Relaxed structures from a DFT study of the gas-phase ligand exchange Ru(C2H5)Cp(CO)2 + Al(CH3)3 → Ru(CH3)Cp(CO)2 + Al(C2H5)(CH3)2

They can include metastable forms and fragments. Learned potentials proposed many of the starting structures.

A free molecule (8 C, 8 H, 2 O and 1 Ru atoms, singlet), relaxed in ωB97X-D3(BJ):
19
pbc="F F F"
Ru 0.319 0.11 -0.401
C -1.046 -1.044 -1.546
H -1.089 -2.067 -1.141
H -2.05 -0.597 -1.472
H -0.793 -1.119 -2.615
C -0.945 1.064 1.19
H -1.798 1.711 0.985
C 0.419 1.488 1.379
H 0.783 2.513 1.32
C 1.201 0.341 1.662
H 2.272 0.328 1.86
C 0.329 -0.807 1.652
H 0.619 -1.836 1.858
C -0.989 -0.345 1.383
H -1.875 -0.972 1.291
C 1.677 -0.84 -1.255
O 2.512 -1.441 -1.761
C 0.255 1.364 -1.778
O 0.198 2.149 -2.612

The reactants' complex (1 Al, 12 C, 19 H, 2 O and 1 Ru atoms, singlet), relaxed in ωB97X-D3(BJ):
35
pbc="F F F"
Ru -0.377 -0.841 1.204
C -1.548 -0.693 -0.579
H -1.439 -1.592 -1.204
H -1.15 0.138 -1.179
C -3.03 -0.426 -0.316
H -3.188 0.491 0.274
H -3.585 -0.301 -1.263
H -3.512 -1.25 0.234
C -0.273 -0.038 3.301
H -0.418 -0.666 4.179
C -1.31 0.657 2.58
H -2.37 0.666 2.829
C -0.69 1.376 1.52
H -1.196 1.995 0.781
C 0.708 1.11 1.553
H 1.463 1.555 0.912
C 0.963 0.235 2.668
H 1.94 -0.14 2.971
C 0.861 -1.967 0.37
O 1.619 -2.705 -0.07
C -1.434 -2.334 1.564
O -2.091 -3.241 1.805
Al 1.382 0.51 -1.648
C 0.502 2.266 -1.738
H 0.683 2.919 -0.868
H 0.927 2.794 -2.612
H -0.586 2.217 -1.909
C 3.139 0.398 -0.769
H 3.204 -0.374 0.015
H 3.898 0.127 -1.525
H 3.459 1.355 -0.321
C 0.915 -0.856 -2.968
H -0.108 -0.75 -3.363
H 1.607 -0.749 -3.825
H 1.034 -1.888 -2.603

An intermediate (1 Al, 12 C, 19 H, 2 O and 1 Ru atoms, singlet), relaxed in ωB97X-D3(BJ):
35
pbc="F F F"
Ru -0.932 0.061 -0.692
C 1.082 -0.135 -1.514
H 1.993 -0.182 -0.871
H 1.065 -1.177 -1.865
C 1.436 0.817 -2.657
H 0.677 0.805 -3.454
H 1.526 1.854 -2.302
H 2.399 0.541 -3.118
C -0.919 -2.132 1.411
H 0.014 -2.445 1.88
C -2.045 -1.67 2.073
H -2.14 -1.514 3.149
C -3.026 -1.335 1.094
H -4.019 -0.925 1.294
C -2.526 -1.657 -0.177
H -3.136 -1.749 -1.077
C -1.153 -2.097 -0.015
H -0.624 -2.744 -0.719
C -1.368 -0.524 -2.436
O -1.615 -0.861 -3.497
C -1.033 1.868 -1.197
O -1.126 2.97 -1.488
Al 1.139 0.653 0.646
C 1.99 2.405 0.423
H 2.189 2.841 1.419
H 2.971 2.321 -0.077
H 1.396 3.146 -0.136
C 2.165 -0.696 1.641
H 2.114 -1.704 1.198
H 1.83 -0.789 2.689
H 3.231 -0.41 1.673
C -0.761 1.006 1.411
H -0.601 2.094 1.486
H -1.838 0.844 1.486
H -0.358 0.521 2.319
